Relaxed structures: Na2PtTe2

In Na2PtTe2, one Te atom in 12 (5-fold site) was replaced by P, As or I. All runs used one cell of 30 atoms, in which the atoms and the lattice relaxed.

Na2PtTe2 (Cmc21), relaxed in PBEsol:
{"group": "Cmc2_1", "cell": {"a": 3.926, "b": 11.389, "c": 11.981}, "sites": [["Na", "4a", 0, 0.0554, 0.9978], ["Na", "4a", 0, 0.3333, 0.2458], ["Pt", "4a", 0, 0.3571, 0.8873], ["Te", "4a", 0, 0.0626, 0.2624], ["Te", "4a", 0, 0.2239, 0.512]]}

P substituting for Te (5-fold site) in Na2PtTe2 (Cmc21), 1 in 12, spin-polarized, relaxed in r2SCAN:
30
Lattice="5.8756 5.6996 0.0319 -5.8756 5.6996 0.0319 0 0.0673 12.1346" pbc="T T T"
Na 0.043 0.61 0.074
Te -1.906 3.134 0.135
Te 1.959 3.198 0.114
Na -2.002 6.31 0.106
Te -0.052 8.833 0.167
Na 1.959 9.451 2.885
Na -0.042 3.703 3.06
Na -1.917 9.403 3.092
Te 1.959 6.326 3.186
Te 0.03 0.612 3.28
Te -1.989 6.312 3.312
Pt -3.917 7.296 4.834
Pt 0.102 7.318 4.753
Pt 3.815 7.318 4.753
P 1.959 8.24 5.78
Na -2.116 4.959 6.131
Na 1.959 5.121 6.102
Te -0.062 2.564 6.247
Na 0.158 10.659 6.163
Te -1.897 8.264 6.279
Na -1.894 2.078 9.047
Na 1.959 2.118 9.047
Na -0.064 7.777 9.078
Te -2.004 5.167 9.318
Te 1.959 5.225 9.255
Te 0.046 10.866 9.35
Pt -3.917 4.156 10.831
Pt 0.002 4.233 10.759
Pt 3.915 4.233 10.759
Na 1.959 6.441 12.118

P substituting for Te (5-fold site) in Na2PtTe2 (Cmc21), 1 in 12, spin-polarized, relaxed in PBEsol:
30
Lattice="5.8555 5.6568 0.0436 -5.8555 5.6568 0.0436 0 0.0927 11.961" pbc="T T T"
Na 0.039 0.61 0.032
Na -1.991 6.267 0.076
Te -1.9 3.103 0.2
Te 1.952 3.171 0.184
Te -0.051 8.76 0.243
Na -3.904 3.826 2.847
Na -0.036 3.792 3.038
Te 1.952 6.39 3.122
Na -1.916 9.449 3.082
Te 0.028 0.721 3.208
Te -1.98 6.378 3.252
Pt 0.089 7.306 4.713
Pt 3.815 7.306 4.713
Pt -3.904 7.306 4.783
P 1.952 8.188 5.754
Na -2.119 4.925 6.018
Na 1.952 5.102 5.997
Na 0.167 10.582 6.062
Te -0.054 2.554 6.2
Te -1.898 8.211 6.244
Na -1.935 1.993 8.871
Na 1.952 2.019 8.939
Na -0.017 7.65 8.914
Te 1.952 5.092 9.113
Te -1.995 5.055 9.179
Te 0.043 10.711 9.223
Pt 0.002 4.176 10.638
Pt 3.901 4.176 10.638
Pt -3.904 4.094 10.707
Na 1.952 6.424 11.913

As substituting for Te (5-fold site) in Na2PtTe2 (Cmc21), 1 in 12, spin-polarized, relaxed in r2SCAN:
30
Lattice="5.8934 5.711 0.0402 -5.8934 5.711 0.0402 0 0.0848 12.1235" pbc="T T T"
Na 0.039 0.613 0.059
Te -1.921 3.137 0.133
Te 1.964 3.193 0.117
Na -2.003 6.324 0.099
Te -0.044 8.848 0.173
Na 1.964 9.464 2.901
Na -0.033 3.718 3.048
Na -1.931 9.429 3.088
Te 1.964 6.354 3.224
Te 0.035 0.614 3.255
Te -2 6.325 3.295
Pt -3.929 7.316 4.812
Pt 0.061 7.313 4.753
Pt 3.868 7.313 4.753
As 1.964 8.27 5.933
Na -2.048 5.033 6.139
Na 1.964 5.109 6.102
Te -0.044 2.575 6.224
Na 0.084 10.744 6.179
Te -1.92 8.286 6.264
Na -1.914 2.101 9.035
Na 1.964 2.132 9.036
Na -0.05 7.812 9.075
Te -2.002 5.195 9.318
Te 1.964 5.243 9.262
Te 0.037 10.906 9.358
Pt -3.929 4.184 10.817
Pt 0.001 4.252 10.759
Pt 3.927 4.252 10.759
Na 1.964 6.457 12.137

As substituting for Te (5-fold site) in Na2PtTe2 (Cmc21), 1 in 12, spin-polarized, relaxed in PBEsol:
30
Lattice="5.8753 5.6659 0.0591 -5.8753 5.6659 0.0591 0 0.1256 11.9424" pbc="T T T"
Na 0.035 0.613 0.013
Na -1.993 6.279 0.072
Te -1.916 3.104 0.207
Te 1.958 3.162 0.193
Te -0.042 8.77 0.266
Na -3.917 3.839 2.868
Na -0.028 3.818 3.027
Na -1.93 9.484 3.086
Te 0.034 0.737 3.175
Te -1.993 6.402 3.234
Te 1.958 6.427 3.167
Pt 0.049 7.305 4.717
Pt 3.868 7.305 4.717
Pt -3.917 7.33 4.765
As 1.958 8.206 5.929
Na -2.053 4.998 6.023
Na 1.958 5.088 5.998
Na 0.095 10.664 6.082
Te -0.038 2.568 6.176
Te -1.921 8.234 6.236
Na -1.952 2.025 8.86
Na 1.958 2.045 8.921
Na -0.006 7.691 8.919
Te 1.958 5.122 9.122
Te -1.994 5.09 9.178
Te 0.035 10.755 9.237
Pt 0.002 4.207 10.639
Pt 3.915 4.207 10.639
Pt -3.917 4.133 10.694
Na 1.958 6.452 11.933

I substituting for Te (5-fold site) in Na2PtTe2 (Cmc21), 1 in 12, relaxed in r2SCAN:
30
Lattice="5.921 5.7467 0.0492 -5.921 5.7467 0.0492 0 0.1044 12.192" pbc="T T T"
Na 0.021 0.618 0.038
Te -1.947 3.169 0.124
Te 1.974 3.171 0.085
Na -1.994 6.365 0.088
Na 1.974 6.369 0.074
Te -0.027 8.916 0.173
Na 1.974 9.432 2.915
Na 0.025 3.727 3.006
Na -1.998 9.473 3.055
Te 0.034 0.593 3.249
Te -2.008 6.34 3.298
Te 1.974 6.352 3.255
Pt -0.032 7.333 4.735
Pt 3.98 7.333 4.735
Pt -3.947 7.349 4.779
Na 1.974 5.115 6.114
Te -0.004 2.608 6.195
Na -1.877 5.197 6.206
Te -1.97 8.354 6.244
I 1.974 8.435 6.318
Na -0.097 10.943 6.255
Na 1.974 2.17 9.064
Na -1.888 2.135 9.208
Te 1.974 5.29 9.344
Na -0.086 7.882 9.257
Te -1.998 5.255 9.38
Te 0.024 11.002 9.43
Pt 0.001 4.286 10.824
Pt 3.947 4.286 10.824
Pt -3.947 4.251 10.867

I substituting for Te (5-fold site) in Na2PtTe2 (Cmc21), 1 in 12, relaxed in PBEsol:
30
Lattice="5.8938 5.7051 0.0527 -5.8938 5.7051 0.0527 0 0.1122 12.0571" pbc="T T T"
Na 0.026 0.619 0.005
Te 1.965 3.158 0.127
Na -1.991 6.324 0.058
Te -1.931 3.146 0.167
Te -0.034 8.851 0.22
Na 1.965 9.467 2.894
Na 0.021 3.791 2.971
Na -1.986 9.496 3.023
Te 0.027 0.688 3.194
Te -1.992 6.393 3.247
Te 1.965 6.402 3.196
Pt -3.929 7.34 4.743
Pt -0.021 7.326 4.703
Pt 3.95 7.326 4.703
Na 1.965 5.058 6.012
Na -1.873 5.142 6.104
Te -0.008 2.58 6.172
Te -1.956 8.286 6.225
Na -0.092 10.848 6.157
I 1.965 8.332 6.272
Na 1.965 2.085 8.985
Na -1.877 2.043 9.125
Te 1.965 5.181 9.219
Na -0.087 7.748 9.178
Te -1.996 5.141 9.259
Te 0.032 10.846 9.312
Pt 0.001 4.231 10.714
Pt 3.929 4.231 10.714
Pt -3.929 4.183 10.767
Na 1.965 6.452 12.093
